Relaxed structures: P6/mmm YGa2(10-11) on R-3m MgCN2(01-12)

5 cells of YGa2(10-11) on 7 of MgCN2(01-12), with [01-1-1] along [4-3-11]; the film is strained by +2.8% and −1.8% in the plane and +0.0% along its normal. The learned potential PET-MAD placed the film on the substrate, for up to three pairs of terminations. DFT then relaxed up to 6 Å on each side of the interface, with the rest of the substrate held and the rest of the film rigid, and the same atoms of each slab alone.

The strained slab of P6/mmm YGa2(10-11) alone (50 Ga and 25 Y atoms), relaxed in r2SCAN+rVV10:
75
Lattice="-6.4857 5.0642 0 -9.7286 -10.1284 0 0 0 25.6" pbc="T T F"
Ga -10.752 -8.417 7.028
Ga -5.564 -5.378 7.028
Ga -11.401 -4.365 7.028
Ga -6.212 -1.327 7.028
Ga -6.861 2.724 7.028
Y -9.039 -6.032 7.43
Y -14.876 -5.019 7.43
Y -3.85 -2.994 7.43
Y -9.687 -1.981 7.43
Y -4.499 1.058 7.43
Ga -12.198 -6.585 7.709
Ga -7.01 -3.546 7.709
Ga -12.847 -2.534 7.709
Ga -1.821 -0.508 7.709
Ga -7.658 0.505 7.709
Ga -7.949 -7.917 9.591
Ga -13.786 -6.904 9.591
Ga -8.598 -3.866 9.591
Ga -3.409 -0.827 9.591
Ga -9.246 0.185 9.591
Y -11.146 -8.495 10.114
Y -5.957 -5.457 10.114
Y -11.794 -4.444 10.114
Y -6.606 -1.405 10.114
Y -7.255 2.646 10.114
Ga -9.04 -6.017 10.582
Ga -14.878 -5.004 10.582
Ga -3.852 -2.978 10.582
Ga -9.689 -1.965 10.582
Ga -4.5 1.073 10.582
Ga -10.653 -6.319 12.342
Ga -5.464 -3.28 12.342
Ga -11.301 -2.267 12.342
Ga -0.276 -0.242 12.342
Ga -6.113 0.771 12.342
Y -7.975 -7.906 12.799
Y -13.812 -6.893 12.799
Y -8.624 -3.855 12.799
Y -3.435 -0.816 12.799
Y -9.272 0.196 12.799
Ga -11.14 -8.482 13.26
Ga -5.952 -5.443 13.26
Ga -11.789 -4.43 13.26
Ga -6.6 -1.392 13.26
Ga -7.249 2.659 13.26
Ga -7.494 -5.739 15.075
Ga -13.331 -4.726 15.075
Ga -8.142 -1.687 15.075
Ga -2.954 1.351 15.075
Ga -8.791 2.364 15.075
Y -10.65 -6.307 15.469
Y -5.461 -3.268 15.469
Y -11.299 -2.255 15.469
Y -0.273 -0.23 15.469
Y -6.11 0.783 15.469
Ga -8.09 -7.919 15.95
Ga -8.738 -3.868 15.95
Ga -3.55 -0.83 15.95
Ga -9.387 0.183 15.95
Ga -4.198 3.222 15.95
Ga -9.604 -8.213 17.918
Ga -10.253 -4.162 17.918
Ga -5.064 -1.123 17.918
Ga -10.901 -0.11 17.918
Ga -5.713 2.928 17.918
Y -7.618 -5.747 18.151
Y -13.455 -4.734 18.151
Y -8.267 -1.695 18.151
Y -3.078 1.343 18.151
Y -8.915 2.356 18.151
Ga -11.095 -6.39 18.546
Ga -5.907 -3.352 18.546
Ga -11.744 -2.339 18.546
Ga -0.718 -0.313 18.546
Ga -6.556 0.7 18.546
